Relaxed structures from a DFT study of these cases:
- SiH4 adsorbed on amorphous Si2N2O with 1.7 NH2, 3.4 OH and 3.4 NH per nm²
- the reaction O-H* + SiH4 → O-SiH3* + H2 on amorphous Si2N2O with 1.7 NH2, 3.4 OH and 3.4 NH per nm²
- the reaction N-H* + SiH4 → N-SiH3* + H2 on amorphous Si2N2O with 1.7 NH2, 3.4 OH and 3.4 NH per nm²

They can include metastable forms and reference structures, such as a clean host or a free molecule. Learned potentials proposed many of the starting structures, and made any amorphous part.

A slab (H28N38O18Si36), relaxed in r2SCAN+rVV10 with the first 43 atoms held:
120
Lattice="10.922 0 0 0.0679 10.7905 0 0 0 30" pbc="T T F"
H 0.708 9.594 6
H 10.115 7.177 6.79
N 0.896 10.101 6.853
H 7.608 5.787 6.981
H 4.85 7.588 7.139
H 3.106 3.447 7.18
H 0.412 4.178 7.15
H 6.426 8.573 7.28
H 3.903 5.499 7.486
H 7.761 3.693 7.649
O 9.733 1.228 7.785
H 4.053 0.94 7.923
N 7.094 8.241 7.956
Si 10.594 10.637 7.956
N 2.712 3.195 8.079
Si 4.576 6.609 8.206
Si 7.427 6.565 8.23
Si 10.137 7.73 8.165
N 9.49 9.339 8.226
N 7.232 0.273 8.261
Si 1.631 9.395 8.302
H 3.095 9.39 8.338
N 7.762 3.068 8.436
Si 1.142 3.917 8.402
H 6.286 0.528 8.525
Si 8.35 1.5 8.583
N 0.922 7.84 8.628
Si 3.59 1.934 8.909
Si 7.85 9.495 8.861
N 6.018 6.035 9.082
N 8.939 6.819 9.06
N 0.775 10.541 9.269
N 3.588 7.161 9.469
O 0.424 2.97 9.571
N 1.164 5.246 9.554
Si 1.85 6.815 9.665
O 4.874 2.335 9.835
O 2.588 1.441 10.069
Si 8.107 3.356 10.133
N 8.503 1.684 10.304
N 9.365 4.446 10.44
Si 9.002 6.091 10.548
Si 0.161 4.258 10.594
Si 1.458 0.439 10.609
N 7.652 9.661 10.61
Si 6.163 5.467 10.729
N 6.687 3.829 10.953
Si 3.831 7.172 11.188
Si 7.767 0.539 11.258
Si 5.567 2.568 11.289
O 10.335 6.609 11.291
N 2.1 7.254 11.347
O 2.449 10.032 11.269
N 7.524 6.309 11.391
O 4.796 5.889 11.498
N 0.434 1.04 11.888
N 6.267 1.113 11.975
O 4.386 8.367 12.143
Si 1.804 8.779 12.067
N 0.134 9.108 12.077
O 4.591 3.363 12.291
N 0.42 4.021 12.321
Si 7.959 9.208 12.315
N 8.796 10.727 12.537
Si 10.424 7.639 12.555
Si 10.465 10.614 12.684
Si 0.833 2.421 12.867
Si 8.01 6.411 13.034
N 8.824 7.916 12.974
N 2.451 2.233 13.334
Si 5.914 0.174 13.446
N 6.623 9.331 13.4
Si 3.686 3.37 13.603
Si 10.743 5.072 13.718
N 0.363 6.741 13.706
N 2.305 8.676 13.719
Si 3.978 8.973 13.657
N 8.982 5.155 13.763
N 4.302 10.678 13.751
O 3.198 4.82 14.111
O 10.896 2.15 14.258
N 6.869 6.455 14.29
O 10.713 10.472 14.315
Si 3.244 1.126 14.414
O 6.592 0.965 14.725
Si 6.443 8.096 14.687
O 6.812 3.685 14.791
Si 1.374 7.669 14.781
N 4.383 2.41 14.872
Si 7.683 5.052 14.98
N 4.772 8.204 14.951
N 0.626 4.562 15.144
Si 0.33 0.884 15.227
Si 6.038 2.367 15.362
H 4.251 7.433 15.369
N 2.012 0.671 15.514
Si 2.257 5.008 15.466
H 10.782 9.084 15.528
H 0.337 3.693 15.563
N 2.359 6.677 15.78
O 0.512 8.48 15.908
O 7.39 8.479 15.971
H 7.422 9.418 16.175
H 2.272 10.714 16.173
H 3.376 3.392 16.463
H 9.546 1.051 16.65
N 8.04 5.237 16.622
O 10.506 1.001 16.66
O 2.824 4.147 16.72
H 2.217 6.914 16.756
H 8.455 6.111 16.915
N 6.377 2.328 17.034
H 8.42 4.461 17.143
H 5.106 10.411 17.053
H 3.022 9.246 17.44
H 6.32 3.205 17.533
H 5.996 1.583 17.598
Si 4.402 9.453 17.944
H 5.126 8.167 18.009
H 4.321 10.055 19.299

A slab (H28N38O18Si36), relaxed in r2SCAN+rVV10 with the first 43 atoms held:
120
Lattice="10.922 0 0 0.0679 10.7905 0 0 0 30" pbc="T T F"
H 0.708 9.594 6
H 10.115 7.177 6.79
N 0.896 10.101 6.853
H 7.608 5.787 6.981
H 4.85 7.588 7.139
H 3.106 3.447 7.18
H 0.412 4.178 7.15
H 6.426 8.573 7.28
H 3.903 5.499 7.486
H 7.761 3.693 7.649
O 9.733 1.228 7.785
H 4.053 0.94 7.923
N 7.094 8.241 7.956
Si 10.594 10.637 7.956
N 2.712 3.195 8.079
Si 4.576 6.609 8.206
Si 7.427 6.565 8.23
Si 10.137 7.73 8.165
N 9.49 9.339 8.226
N 7.232 0.273 8.261
Si 1.631 9.395 8.302
H 3.095 9.39 8.338
N 7.762 3.068 8.436
Si 1.142 3.917 8.402
H 6.286 0.528 8.525
Si 8.35 1.5 8.583
N 0.922 7.84 8.628
Si 3.59 1.934 8.909
Si 7.85 9.495 8.861
N 6.018 6.035 9.082
N 8.939 6.819 9.06
N 0.775 10.541 9.269
N 3.588 7.161 9.469
O 0.424 2.97 9.571
N 1.164 5.246 9.554
Si 1.85 6.815 9.665
O 4.874 2.335 9.835
O 2.588 1.441 10.069
Si 8.107 3.356 10.133
N 8.503 1.684 10.304
N 9.365 4.446 10.44
Si 9.002 6.091 10.548
Si 0.161 4.258 10.594
Si 1.458 0.44 10.607
N 7.653 9.657 10.614
Si 6.162 5.467 10.729
N 6.686 3.828 10.954
Si 3.834 7.177 11.188
Si 7.765 0.536 11.254
Si 5.567 2.564 11.29
O 10.338 6.605 11.289
N 2.103 7.256 11.347
O 2.451 10.036 11.269
N 7.523 6.31 11.389
O 4.796 5.891 11.499
N 0.432 1.042 11.883
N 6.264 1.105 11.963
O 4.388 8.377 12.139
Si 1.806 8.781 12.065
N 0.134 9.107 12.064
O 4.598 3.358 12.303
N 0.421 4.017 12.322
Si 7.958 9.213 12.328
Si 10.425 7.64 12.547
N 8.799 10.731 12.535
Si 10.466 10.612 12.674
Si 0.832 2.415 12.869
Si 8.002 6.418 13.032
N 8.827 7.916 12.972
N 2.45 2.229 13.332
N 6.636 9.341 13.431
Si 5.924 0.187 13.455
Si 3.68 3.373 13.605
Si 10.746 5.072 13.706
N 0.363 6.741 13.699
N 2.306 8.683 13.717
Si 3.983 8.981 13.657
N 8.983 5.154 13.751
N 4.31 10.689 13.759
O 3.178 4.821 14.106
O 10.902 2.143 14.265
N 6.881 6.459 14.299
O 10.734 10.462 14.298
Si 3.243 1.13 14.422
O 6.606 1.034 14.684
Si 6.444 8.105 14.717
Si 1.37 7.675 14.773
N 4.359 2.427 14.894
O 6.731 3.759 14.903
N 4.769 8.209 14.945
Si 7.714 5.053 14.981
Si 0.33 0.869 15.228
N 0.606 4.572 15.152
Si 6.01 2.374 15.39
H 4.24 7.455 15.378
N 2.014 0.677 15.525
H 0.329 3.684 15.54
Si 2.244 5.014 15.464
H 10.779 9.093 15.515
N 2.345 6.681 15.779
O 0.491 8.471 15.898
O 7.332 8.545 16.02
H 2.282 10.75 16.213
H 3.338 3.377 16.437
H 7.718 7.815 16.515
H 9.539 0.853 16.644
N 8.293 5.225 16.571
O 10.496 0.947 16.655
O 2.818 4.149 16.717
H 9.242 5.557 16.687
H 5.274 5.865 16.687
H 2.213 6.923 16.755
N 6.322 2.2 17.057
H 8.097 4.485 17.23
H 6.265 1.27 17.447
H 5.961 2.877 17.712
Si 5.208 6.036 18.155
H 3.862 6.504 18.559
H 6.227 7.017 18.597
H 5.487 4.73 18.805

A slab (H28N38O18Si36), relaxed in r2SCAN+rVV10 with the first 43 atoms held:
120
Lattice="10.922 0 0 0.0679 10.7905 0 0 0 30" pbc="T T F"
H 0.708 9.594 6
H 10.115 7.177 6.79
N 0.896 10.101 6.853
H 7.608 5.787 6.981
H 4.85 7.588 7.139
H 3.106 3.447 7.18
H 0.412 4.178 7.15
H 6.426 8.573 7.28
H 3.903 5.499 7.486
H 7.761 3.693 7.649
O 9.733 1.228 7.785
H 4.053 0.94 7.923
N 7.094 8.241 7.956
Si 10.594 10.637 7.956
N 2.712 3.195 8.079
Si 4.576 6.609 8.206
Si 7.427 6.565 8.23
Si 10.137 7.73 8.165
N 9.49 9.339 8.226
N 7.232 0.273 8.261
Si 1.631 9.395 8.302
H 3.095 9.39 8.338
N 7.762 3.068 8.436
Si 1.142 3.917 8.402
H 6.286 0.528 8.525
Si 8.35 1.5 8.583
N 0.922 7.84 8.628
Si 3.59 1.934 8.909
Si 7.85 9.495 8.861
N 6.018 6.035 9.082
N 8.939 6.819 9.06
N 0.775 10.541 9.269
N 3.588 7.161 9.469
O 0.424 2.97 9.571
N 1.164 5.246 9.554
Si 1.85 6.815 9.665
O 4.874 2.335 9.835
O 2.588 1.441 10.069
Si 8.107 3.356 10.133
N 8.503 1.684 10.304
N 9.365 4.446 10.44
Si 9.002 6.091 10.548
Si 0.161 4.258 10.594
Si 1.458 0.439 10.609
N 7.654 9.659 10.609
Si 6.164 5.467 10.73
N 6.687 3.829 10.953
Si 3.831 7.172 11.187
Si 7.768 0.537 11.256
Si 5.567 2.567 11.288
O 10.337 6.609 11.29
N 2.1 7.254 11.347
O 2.45 10.032 11.268
N 7.524 6.309 11.394
O 4.795 5.888 11.498
N 0.436 1.04 11.89
N 6.267 1.111 11.969
O 4.386 8.368 12.14
Si 1.805 8.779 12.067
N 0.135 9.109 12.078
O 4.596 3.362 12.297
N 0.422 4.021 12.321
Si 7.96 9.206 12.315
N 8.797 10.726 12.536
Si 10.425 7.639 12.554
Si 10.465 10.614 12.685
Si 0.835 2.422 12.867
Si 8.01 6.41 13.038
N 8.826 7.915 12.973
N 2.453 2.236 13.336
Si 5.915 0.171 13.439
N 6.624 9.327 13.399
Si 3.69 3.372 13.607
Si 10.746 5.071 13.716
N 0.364 6.74 13.705
N 2.307 8.677 13.718
Si 3.98 8.974 13.655
N 4.303 10.681 13.743
N 8.985 5.151 13.761
O 3.201 4.821 14.118
O 10.901 2.15 14.259
N 6.881 6.454 14.304
O 10.71 10.475 14.317
Si 3.246 1.126 14.412
O 6.597 0.966 14.712
Si 6.443 8.096 14.695
O 6.802 3.693 14.825
Si 1.373 7.67 14.78
N 4.384 2.41 14.878
N 4.773 8.214 14.949
Si 7.698 5.048 14.988
N 0.626 4.563 15.143
Si 0.334 0.884 15.228
Si 6.038 2.357 15.366
H 4.246 7.464 15.393
N 2.017 0.665 15.512
Si 2.256 5.011 15.469
H 10.786 9.092 15.52
H 0.332 3.7 15.571
N 2.353 6.68 15.782
O 0.511 8.485 15.903
O 7.389 8.484 15.977
H 7.425 9.423 16.179
H 2.276 10.711 16.174
H 3.366 3.388 16.461
N 8.114 5.194 16.621
O 10.515 1.004 16.664
H 9.555 1.058 16.657
O 2.818 4.145 16.725
H 5.192 5.895 16.667
H 2.221 6.918 16.759
H 8.65 5.998 16.917
N 6.378 2.254 17.036
H 8.369 4.368 17.142
H 6.073 1.435 17.541
H 6.218 3.078 17.601
Si 5.24 6.036 18.137
H 6.289 6.998 18.54
H 3.925 6.514 18.633
H 5.521 4.715 18.754

A slab (H28N38O18Si36), relaxed in r2SCAN+rVV10 with the first 43 atoms held:
120
Lattice="10.922 0 0 0.0679 10.7905 0 0 0 30" pbc="T T F"
H 0.708 9.594 6
H 10.115 7.177 6.79
N 0.896 10.101 6.853
H 7.608 5.787 6.981
H 4.85 7.588 7.139
H 3.106 3.447 7.18
H 0.412 4.178 7.15
H 6.426 8.573 7.28
H 3.903 5.499 7.486
H 7.761 3.693 7.649
O 9.733 1.228 7.785
H 4.053 0.94 7.923
N 7.094 8.241 7.956
Si 10.594 10.637 7.956
N 2.712 3.195 8.079
Si 4.576 6.609 8.206
Si 7.427 6.565 8.23
Si 10.137 7.73 8.165
N 9.49 9.339 8.226
N 7.232 0.273 8.261
Si 1.631 9.395 8.302
H 3.095 9.39 8.338
N 7.762 3.068 8.436
Si 1.142 3.917 8.402
H 6.286 0.528 8.525
Si 8.35 1.5 8.583
N 0.922 7.84 8.628
Si 3.59 1.934 8.909
Si 7.85 9.495 8.861
N 6.018 6.035 9.082
N 8.939 6.819 9.06
N 0.775 10.541 9.269
N 3.588 7.161 9.469
O 0.424 2.97 9.571
N 1.164 5.246 9.554
Si 1.85 6.815 9.665
O 4.874 2.335 9.835
O 2.588 1.441 10.069
Si 8.107 3.356 10.133
N 8.503 1.684 10.304
N 9.365 4.446 10.44
Si 9.002 6.091 10.548
Si 0.161 4.258 10.594
Si 1.458 0.44 10.608
N 7.65 9.658 10.614
Si 6.162 5.466 10.729
N 6.686 3.828 10.954
Si 3.834 7.177 11.188
Si 7.764 0.537 11.255
Si 5.566 2.565 11.291
O 10.337 6.607 11.289
N 2.103 7.257 11.347
O 2.451 10.036 11.27
N 7.522 6.31 11.387
O 4.796 5.891 11.498
N 0.431 1.041 11.883
N 6.265 1.108 11.97
O 4.39 8.375 12.141
Si 1.806 8.782 12.067
N 0.135 9.108 12.07
O 4.597 3.359 12.301
N 0.423 4.018 12.321
Si 7.958 9.214 12.327
Si 10.425 7.64 12.549
N 8.798 10.732 12.535
Si 10.465 10.614 12.678
Si 0.832 2.415 12.866
Si 8.002 6.417 13.028
N 8.826 7.916 12.971
N 2.45 2.225 13.329
N 6.638 9.343 13.433
Si 5.926 0.189 13.464
Si 3.677 3.37 13.603
Si 10.748 5.072 13.706
N 8.984 5.155 13.749
N 0.365 6.74 13.699
N 2.308 8.682 13.719
Si 3.984 8.978 13.659
N 4.313 10.685 13.768
O 3.175 4.818 14.103
O 10.898 2.148 14.26
N 6.875 6.456 14.291
O 10.722 10.469 14.305
Si 3.241 1.127 14.425
O 6.607 1.034 14.698
Si 6.449 8.101 14.711
Si 1.372 7.673 14.775
N 4.359 2.424 14.891
O 6.728 3.763 14.891
N 4.771 8.196 14.945
Si 7.714 5.055 14.976
Si 0.324 0.878 15.229
N 0.605 4.572 15.153
Si 6.009 2.382 15.39
H 4.25 7.421 15.353
N 2.006 0.679 15.523
H 0.325 3.686 15.544
Si 2.245 5.011 15.464
H 10.778 9.094 15.508
N 2.35 6.678 15.777
O 0.486 8.47 15.894
O 7.341 8.535 16.013
H 2.271 10.743 16.204
H 3.335 3.373 16.441
H 7.723 7.797 16.502
H 9.533 0.887 16.648
N 8.282 5.241 16.566
O 10.491 0.972 16.656
O 2.823 4.152 16.715
H 9.236 5.559 16.682
H 2.23 6.927 16.753
H 5.036 10.378 17.032
N 6.322 2.255 17.063
H 8.068 4.521 17.241
H 6.194 1.348 17.488
H 2.96 9.225 17.475
H 5.963 2.97 17.68
Si 4.359 9.419 17.935
H 5.057 8.117 17.976
H 4.314 10.001 19.3

A slab (H28N38O18Si36), relaxed in r2SCAN+rVV10 with the first 43 atoms held:
120
Lattice="10.922 0 0 0.0679 10.7905 0 0 0 30" pbc="T T F"
H 0.708 9.594 6
H 10.115 7.177 6.79
N 0.896 10.101 6.853
H 7.608 5.787 6.981
H 4.85 7.588 7.139
H 3.106 3.447 7.18
H 0.412 4.178 7.15
H 6.426 8.573 7.28
H 3.903 5.499 7.486
H 7.761 3.693 7.649
O 9.733 1.228 7.785
H 4.053 0.94 7.923
N 7.094 8.241 7.956
Si 10.594 10.637 7.956
N 2.712 3.195 8.079
Si 4.576 6.609 8.206
Si 7.427 6.565 8.23
Si 10.137 7.73 8.165
N 9.49 9.339 8.226
N 7.232 0.273 8.261
Si 1.631 9.395 8.302
H 3.095 9.39 8.338
N 7.762 3.068 8.436
Si 1.142 3.917 8.402
H 6.286 0.528 8.525
Si 8.35 1.5 8.583
N 0.922 7.84 8.628
Si 3.59 1.934 8.909
Si 7.85 9.495 8.861
N 6.018 6.035 9.082
N 8.939 6.819 9.06
N 0.775 10.541 9.269
N 3.588 7.161 9.469
O 0.424 2.97 9.571
N 1.164 5.246 9.554
Si 1.85 6.815 9.665
O 4.874 2.335 9.835
O 2.588 1.441 10.069
Si 8.107 3.356 10.133
N 8.503 1.684 10.304
N 9.365 4.446 10.44
Si 9.002 6.091 10.548
Si 0.161 4.258 10.594
Si 1.458 0.44 10.607
N 7.652 9.656 10.613
Si 6.162 5.466 10.729
N 6.686 3.828 10.954
Si 3.834 7.177 11.188
Si 7.765 0.535 11.253
Si 5.567 2.564 11.29
O 10.338 6.606 11.288
N 2.103 7.256 11.347
O 2.451 10.036 11.269
N 7.523 6.31 11.39
O 4.796 5.891 11.499
N 0.433 1.041 11.885
N 6.264 1.104 11.962
O 4.389 8.376 12.14
Si 1.806 8.782 12.065
N 0.135 9.108 12.067
O 4.602 3.358 12.306
N 0.423 4.017 12.322
Si 7.958 9.212 12.327
Si 10.425 7.641 12.547
N 8.798 10.73 12.534
Si 10.465 10.613 12.676
Si 0.834 2.416 12.868
Si 8.003 6.417 13.032
N 8.827 7.916 12.972
N 2.452 2.23 13.333
N 6.637 9.34 13.431
Si 5.926 0.186 13.454
Si 3.682 3.373 13.608
Si 10.747 5.072 13.705
N 8.984 5.153 13.749
N 0.364 6.741 13.699
N 2.307 8.683 13.717
Si 3.984 8.981 13.657
N 4.312 10.689 13.76
O 3.18 4.821 14.109
O 10.904 2.145 14.264
N 6.883 6.458 14.302
O 10.726 10.466 14.302
Si 3.244 1.13 14.423
O 6.61 1.034 14.682
Si 6.444 8.104 14.719
Si 1.37 7.676 14.773
N 4.361 2.427 14.897
O 6.732 3.759 14.906
N 4.769 8.207 14.945
Si 7.719 5.051 14.982
Si 0.329 0.872 15.229
N 0.606 4.572 15.152
Si 6.013 2.373 15.39
H 4.24 7.454 15.379
N 2.013 0.675 15.523
H 0.33 3.684 15.541
Si 2.244 5.015 15.464
H 10.775 9.092 15.512
N 2.344 6.682 15.779
O 0.488 8.473 15.896
O 7.329 8.547 16.023
H 2.28 10.745 16.209
H 3.339 3.381 16.441
H 7.725 7.819 16.514
H 9.541 0.863 16.649
N 8.307 5.219 16.568
O 10.498 0.956 16.658
O 2.818 4.153 16.719
H 9.262 5.534 16.68
H 5.269 5.859 16.692
H 2.212 6.925 16.755
N 6.325 2.191 17.056
H 8.096 4.489 17.235
H 6.268 1.259 17.44
H 5.961 2.863 17.715
Si 5.184 6.018 18.161
H 3.842 6.508 18.552
H 6.216 6.973 18.626
H 5.426 4.7 18.804

A slab (H28N38O18Si36), relaxed in r2SCAN+rVV10 with the first 43 atoms held:
120
Lattice="10.922 0 0 0.0679 10.7905 0 0 0 30" pbc="T T F"
H 0.708 9.594 6
H 10.115 7.177 6.79
N 0.896 10.101 6.853
H 7.608 5.787 6.981
H 4.85 7.588 7.139
H 3.106 3.447 7.18
H 0.412 4.178 7.15
H 6.426 8.573 7.28
H 3.903 5.499 7.486
H 7.761 3.693 7.649
O 9.733 1.228 7.785
H 4.053 0.94 7.923
N 7.094 8.241 7.956
Si 10.594 10.637 7.956
N 2.712 3.195 8.079
Si 4.576 6.609 8.206
Si 7.427 6.565 8.23
Si 10.137 7.73 8.165
N 9.49 9.339 8.226
N 7.232 0.273 8.261
Si 1.631 9.395 8.302
H 3.095 9.39 8.338
N 7.762 3.068 8.436
Si 1.142 3.917 8.402
H 6.286 0.528 8.525
Si 8.35 1.5 8.583
N 0.922 7.84 8.628
Si 3.59 1.934 8.909
Si 7.85 9.495 8.861
N 6.018 6.035 9.082
N 8.939 6.819 9.06
N 0.775 10.541 9.269
N 3.588 7.161 9.469
O 0.424 2.97 9.571
N 1.164 5.246 9.554
Si 1.85 6.815 9.665
O 4.874 2.335 9.835
O 2.588 1.441 10.069
Si 8.107 3.356 10.133
N 8.503 1.684 10.304
N 9.365 4.446 10.44
Si 9.002 6.091 10.548
Si 0.161 4.258 10.594
Si 1.458 0.44 10.608
N 7.65 9.658 10.614
Si 6.162 5.466 10.729
N 6.686 3.828 10.954
Si 3.834 7.177 11.188
Si 7.764 0.538 11.255
Si 5.566 2.565 11.291
O 10.337 6.607 11.289
N 2.103 7.257 11.347
O 2.451 10.036 11.271
N 7.522 6.31 11.386
O 4.796 5.892 11.499
N 0.431 1.041 11.883
N 6.265 1.108 11.971
O 4.391 8.375 12.141
Si 1.806 8.782 12.067
N 0.135 9.109 12.071
O 4.596 3.36 12.301
N 0.423 4.018 12.321
Si 7.958 9.214 12.327
Si 10.425 7.64 12.549
N 8.798 10.732 12.535
Si 10.465 10.614 12.678
Si 0.832 2.415 12.866
Si 8.002 6.417 13.027
N 8.826 7.916 12.971
N 2.45 2.225 13.329
N 6.639 9.344 13.435
Si 5.927 0.189 13.465
Si 3.677 3.371 13.603
Si 10.747 5.072 13.705
N 8.984 5.155 13.747
N 0.365 6.74 13.699
N 2.308 8.681 13.719
Si 3.985 8.978 13.659
N 4.313 10.684 13.771
O 3.174 4.818 14.104
O 10.898 2.148 14.259
N 6.875 6.455 14.289
O 10.72 10.469 14.306
Si 3.241 1.128 14.425
O 6.608 1.034 14.7
Si 6.449 8.1 14.711
Si 1.372 7.673 14.775
N 4.359 2.425 14.891
O 6.728 3.762 14.886
N 4.771 8.195 14.946
Si 7.714 5.054 14.974
Si 0.324 0.878 15.229
N 0.603 4.572 15.152
Si 6.009 2.383 15.389
H 4.25 7.42 15.352
N 2.006 0.679 15.522
H 0.324 3.687 15.545
Si 2.243 5.01 15.464
H 10.781 9.096 15.504
N 2.349 6.677 15.778
O 0.485 8.469 15.893
O 7.342 8.53 16.014
H 2.27 10.74 16.201
H 3.335 3.372 16.438
H 7.721 7.791 16.502
H 9.534 0.884 16.65
N 8.283 5.238 16.564
O 10.492 0.973 16.657
O 2.819 4.147 16.714
H 9.239 5.549 16.681
H 2.226 6.925 16.754
H 5.054 10.365 17.021
N 6.322 2.26 17.063
H 8.066 4.515 17.235
H 6.209 1.351 17.487
H 2.974 9.22 17.472
H 5.95 2.968 17.68
Si 4.376 9.411 17.926
H 5.071 8.107 17.967
H 4.34 9.993 19.293

A slab (H26N38O18Si36), relaxed in r2SCAN+rVV10 with the first 43 atoms held:
118
Lattice="10.922 0 0 0.0679 10.7905 0 0 0 30" pbc="T T F"
H 0.708 9.594 6
H 10.115 7.177 6.79
N 0.896 10.101 6.853
H 7.609 5.787 6.981
H 4.85 7.588 7.139
H 3.106 3.447 7.18
H 0.412 4.178 7.151
H 6.426 8.573 7.281
H 3.903 5.499 7.486
H 7.761 3.693 7.649
O 9.733 1.228 7.785
H 4.053 0.94 7.923
N 7.094 8.241 7.956
Si 10.594 10.637 7.956
N 2.712 3.195 8.079
Si 4.576 6.609 8.206
Si 7.427 6.565 8.23
Si 10.137 7.73 8.165
N 9.49 9.339 8.226
N 7.232 0.273 8.261
Si 1.631 9.395 8.302
H 3.095 9.39 8.338
N 7.762 3.069 8.437
Si 1.142 3.917 8.402
H 6.286 0.528 8.525
Si 8.35 1.501 8.583
N 0.922 7.84 8.628
Si 3.59 1.934 8.909
Si 7.85 9.495 8.861
N 6.018 6.035 9.082
N 8.939 6.819 9.06
N 0.775 10.541 9.269
N 3.588 7.161 9.469
O 0.424 2.97 9.571
N 1.164 5.246 9.554
Si 1.85 6.815 9.665
O 4.874 2.335 9.835
O 2.588 1.441 10.069
Si 8.107 3.356 10.133
N 8.503 1.684 10.305
N 9.365 4.446 10.44
Si 9.002 6.091 10.548
Si 0.161 4.258 10.594
Si 1.456 0.441 10.609
N 7.653 9.66 10.613
Si 6.163 5.467 10.73
N 6.687 3.829 10.953
Si 3.832 7.176 11.188
Si 7.767 0.539 11.259
Si 5.567 2.568 11.288
O 10.335 6.613 11.288
N 2.101 7.258 11.346
O 2.448 10.035 11.272
N 7.524 6.311 11.39
O 4.796 5.892 11.498
N 0.427 1.039 11.888
N 6.269 1.114 11.977
O 4.388 8.37 12.144
Si 1.803 8.781 12.069
N 0.133 9.111 12.085
O 4.587 3.371 12.281
N 0.417 4.021 12.321
Si 7.96 9.208 12.321
N 8.794 10.728 12.542
Si 10.425 7.638 12.554
Si 10.463 10.616 12.691
Si 0.828 2.42 12.864
Si 8.009 6.414 13.032
N 8.827 7.916 12.978
N 2.45 2.231 13.311
N 6.632 9.33 13.419
Si 5.921 0.177 13.454
Si 3.675 3.378 13.587
Si 10.741 5.069 13.716
N 0.366 6.736 13.701
N 2.306 8.676 13.72
Si 3.978 8.976 13.658
N 4.308 10.68 13.744
N 8.981 5.157 13.76
O 3.178 4.824 14.097
O 10.903 2.152 14.26
N 6.872 6.457 14.287
O 10.71 10.481 14.325
Si 3.247 1.131 14.395
O 6.585 0.986 14.725
Si 6.429 8.089 14.693
O 6.764 3.711 14.787
Si 1.373 7.666 14.777
N 4.368 2.421 14.857
Si 7.685 5.044 14.974
N 4.765 8.211 14.956
N 0.617 4.563 15.147
Si 0.342 0.892 15.234
Si 6.015 2.38 15.357
H 4.232 7.461 15.395
N 2.027 0.677 15.501
Si 2.251 5.007 15.461
H 10.823 9.126 15.479
H 0.31 3.712 15.587
N 2.351 6.675 15.783
O 0.496 8.482 15.889
O 7.322 8.47 16.003
H 2.295 10.748 16.187
H 3.35 3.371 16.439
N 8.094 5.152 16.608
H 9.618 0.831 16.741
O 10.564 1.005 16.684
O 2.832 4.146 16.709
H 2.203 6.907 16.759
H 8.74 5.859 16.924
N 6.312 2.334 17.037
H 8.226 10.654 16.966
H 8.178 4.299 17.141
Si 7.436 9.444 17.294
H 6.103 1.48 17.533
H 6.021 3.13 17.588
H 6.098 9.91 17.752
H 8.108 8.713 18.391

A slab (H26N38O18Si36), relaxed in r2SCAN+rVV10 with the first 43 atoms held:
118
Lattice="10.922 0 0 0.0679 10.7905 0 0 0 30" pbc="T T F"
H 0.708 9.594 6
H 10.115 7.177 6.79
N 0.896 10.101 6.853
H 7.608 5.787 6.981
H 4.85 7.588 7.139
H 3.106 3.447 7.18
H 0.412 4.178 7.15
H 6.426 8.573 7.28
H 3.903 5.499 7.486
H 7.761 3.693 7.649
O 9.733 1.228 7.785
H 4.053 0.94 7.923
N 7.094 8.241 7.956
Si 10.594 10.637 7.956
N 2.712 3.195 8.079
Si 4.576 6.609 8.206
Si 7.427 6.565 8.23
Si 10.137 7.73 8.165
N 9.49 9.339 8.226
N 7.232 0.273 8.261
Si 1.631 9.395 8.302
H 3.095 9.39 8.338
N 7.762 3.068 8.437
Si 1.142 3.917 8.402
H 6.286 0.528 8.525
Si 8.35 1.5 8.583
N 0.922 7.84 8.628
Si 3.59 1.934 8.909
Si 7.85 9.495 8.861
N 6.018 6.035 9.082
N 8.939 6.819 9.06
N 0.775 10.541 9.269
N 3.588 7.161 9.469
O 0.424 2.97 9.571
N 1.164 5.246 9.554
Si 1.85 6.815 9.665
O 4.874 2.335 9.835
O 2.588 1.441 10.069
Si 8.107 3.356 10.133
N 8.503 1.684 10.305
N 9.365 4.446 10.44
Si 9.002 6.091 10.548
Si 0.161 4.258 10.594
Si 1.456 0.441 10.609
N 7.652 9.661 10.613
Si 6.164 5.468 10.73
N 6.687 3.829 10.954
Si 3.832 7.176 11.188
Si 7.766 0.539 11.259
Si 5.567 2.568 11.289
O 10.336 6.611 11.288
N 2.101 7.257 11.346
O 2.449 10.036 11.271
N 7.524 6.311 11.39
O 4.798 5.893 11.499
N 0.428 1.04 11.886
N 6.268 1.114 11.978
O 4.386 8.371 12.143
Si 1.803 8.782 12.067
N 0.133 9.11 12.078
O 4.587 3.369 12.284
N 0.418 4.021 12.32
Si 7.96 9.209 12.32
N 8.795 10.728 12.541
Si 10.426 7.639 12.553
Si 10.464 10.615 12.687
Si 0.829 2.42 12.865
Si 8.01 6.415 13.032
N 8.828 7.918 12.976
N 2.449 2.23 13.318
N 6.631 9.329 13.416
Si 5.921 0.177 13.457
Si 3.677 3.375 13.591
Si 10.743 5.071 13.715
N 0.365 6.738 13.701
N 2.303 8.679 13.719
Si 3.976 8.977 13.658
N 4.307 10.681 13.749
N 8.982 5.157 13.758
O 3.182 4.823 14.101
O 10.9 2.15 14.259
N 6.877 6.46 14.29
O 10.716 10.476 14.318
Si 3.245 1.13 14.402
O 6.59 0.984 14.728
Si 6.428 8.091 14.693
O 6.766 3.712 14.781
Si 1.372 7.668 14.778
N 4.371 2.419 14.861
Si 7.687 5.044 14.973
N 4.763 8.206 14.952
N 0.619 4.564 15.146
Si 0.337 0.887 15.231
Si 6.02 2.381 15.357
H 4.231 7.455 15.388
N 2.022 0.679 15.508
Si 2.252 5.009 15.462
H 10.805 9.111 15.502
H 0.314 3.71 15.583
N 2.354 6.678 15.781
O 0.498 8.477 15.898
O 7.311 8.488 16.007
H 2.289 10.749 16.194
H 3.348 3.375 16.45
N 8.094 5.152 16.607
H 9.588 0.866 16.711
O 10.541 0.996 16.674
O 2.83 4.151 16.714
H 2.208 6.912 16.757
H 8.735 5.867 16.919
N 6.332 2.342 17.034
H 8.198 4.299 17.137
H 8.274 10.467 17.294
Si 7.253 9.394 17.353
H 6.109 1.498 17.542
H 5.922 10.036 17.525
H 6.071 3.151 17.58
H 7.536 8.542 18.532
